Relaxed crystal structures

Nb3Pd (Cmmm), relaxed in PBEsol:
{"group": "Cmmm", "cell": {"a": 3.397, "b": 4.376, "c": 8.973}, "sites": [["Nb", "2a", 0, 0, 0], ["Nb", "4l", 0, 0.5, 0.2602], ["Pd", "2d", 0, 0, 0.5]]}
